Relaxed surfaces of Ti4C3S (P63/mmc)

Miller indices refer to the conventional cell with roughly a = 3.1 Å, c = 21.2 Å. A slab's termination, or an adsorbate's site, needn't be the most stable one. Unless it was free, the lattice is the bulk crystal's, which may come from another functional.

A (0001) slab (12 C, 4 S and 16 Ti atoms), relaxed in r2SCAN:
32
Lattice="3.1401 0 0 0 5.4388 0 0 0 35.8537" pbc="T T F"
S 1.57 0.996 7.426
Ti 0 0.056 9.034
Ti 1.57 2.659 9.113
C 0 1.809 10.13
C 1.57 4.522 10.088
Ti 0 3.642 11.446
Ti 1.57 0.884 11.476
C 1.57 2.714 12.625
C 0 5.431 12.629
Ti 0 1.809 13.831
Ti 1.57 4.522 13.834
C 1.57 0.9 15.135
C 0 3.618 15.133
Ti 1.57 2.712 16.194
Ti 0 5.431 16.194
S 0 1.806 17.927
S 1.57 4.525 17.926
Ti 1.57 2.711 19.659
Ti 0 5.431 19.66
C 1.57 0.898 20.72
C 0 3.62 20.719
Ti 0 1.802 22.02
Ti 1.57 4.528 22.023
C 1.57 2.712 23.225
C 0 5.434 23.229
Ti 1.57 0.923 24.408
Ti 0 3.604 24.377
C 1.57 4.528 25.724
C 0 1.803 25.765
Ti 0 5.378 26.741
Ti 1.57 2.775 26.819
S 0 3.715 28.428

A (0001) slab (6 C, 2 S and 8 Ti atoms), relaxed in r2SCAN with the first 8 atoms held:
16
Lattice="3.1401 0 0 -1.5701 2.7194 0 0 0 34.1199" pbc="T T F"
Ti 1.57 0.906 12.09
C 0 1.813 13.404
Ti 0 0 14.459
S 1.57 0.906 16.193
Ti 0 0 17.927
C 0 1.813 18.982
Ti 1.57 0.906 20.296
C 0 0 21.481
Ti 0 0 7.373
C 1.57 0.906 8.33
Ti 0 1.813 9.73
C 0 0 10.885
Ti 0 1.813 22.704
C 1.57 0.906 23.976
Ti 0 0 25.148
S 0 1.813 26.724
